Relaxed point defects in BaZrN2 (P4/nmm)

Each is one defect in a periodic cell, named by the atoms that it adds and removes. Nearby atoms may have rearranged, and its site needn't be the most stable one. Unless it was free, the lattice is the bulk crystal's, which may come from another functional.

One N vacancy (Ba16N31Zr16), relaxed in PBEsol:
63
Lattice="-8.2739 -8.2739 0 8.2739 -8.2739 0 0 8.2739 8.3185" pbc="T T T"
Ba -1.129 -13.35 1.23
Ba -5.076 -9.403 1.23
Ba -5.076 -5.076 1.23
Ba -1.129 -1.129 1.23
Ba -1.02 -9.294 1.272
Ba 3.089 -9.294 1.272
Ba -1.02 -5.185 1.272
Ba 3.089 -5.185 1.272
N 1.034 -11.392 1.445
N -3.118 -7.24 1.445
N 1.034 -7.24 1.448
N 5.186 -7.24 1.445
N 1.034 -3.088 1.445
N -3.103 -11.377 1.451
N -3.103 -3.103 1.451
Zr 1.034 -11.387 3.435
Zr -3.114 -7.24 3.435
Zr 1.034 -7.24 3.435
Zr 5.182 -7.24 3.435
Zr 1.034 -3.092 3.435
Zr -3.103 -3.103 3.451
Zr 5.171 -3.103 3.451
Zr 1.034 1.034 3.583
N 1.034 -9.313 4.142
N -1.039 -7.24 4.142
N 3.108 -7.24 4.142
N 1.034 -5.166 4.142
N -3.104 -5.171 4.165
N 5.172 -5.171 4.165
N -5.171 -3.104 4.165
N -1.034 -3.102 4.165
N 3.103 -3.102 4.165
N 7.239 -3.104 4.165
N -3.102 -1.034 4.165
N 1.034 -1.019 4.181
N 5.17 -1.034 4.165
N -1.019 1.034 4.181
N 3.087 1.034 4.181
N 1.034 3.087 4.181
Zr -1.028 -9.302 4.877
Zr -5.166 -5.166 4.895
Zr -1.028 -5.177 4.877
Zr 3.097 -5.177 4.877
Zr -5.177 -1.028 4.877
Zr -1.039 -1.039 4.895
Zr 3.108 -1.039 4.895
Zr -1.039 3.108 4.895
N -1.01 -5.196 6.872
N 3.078 -5.196 6.872
N -5.196 -1.01 6.872
N -1.047 -1.047 6.884
N 3.116 -1.047 6.884
N 7.264 -1.01 6.872
N -1.047 3.116 6.884
N 3.116 3.116 6.884
Ba -3.103 -3.103 7.02
Ba 1.034 -3.101 7.049
Ba 5.171 -3.103 7.02
Ba -3.101 1.034 7.049
Ba 5.17 1.034 7.049
Ba 1.034 5.17 7.049
Ba 1.034 -7.24 7.051
Ba 1.034 1.034 7.084
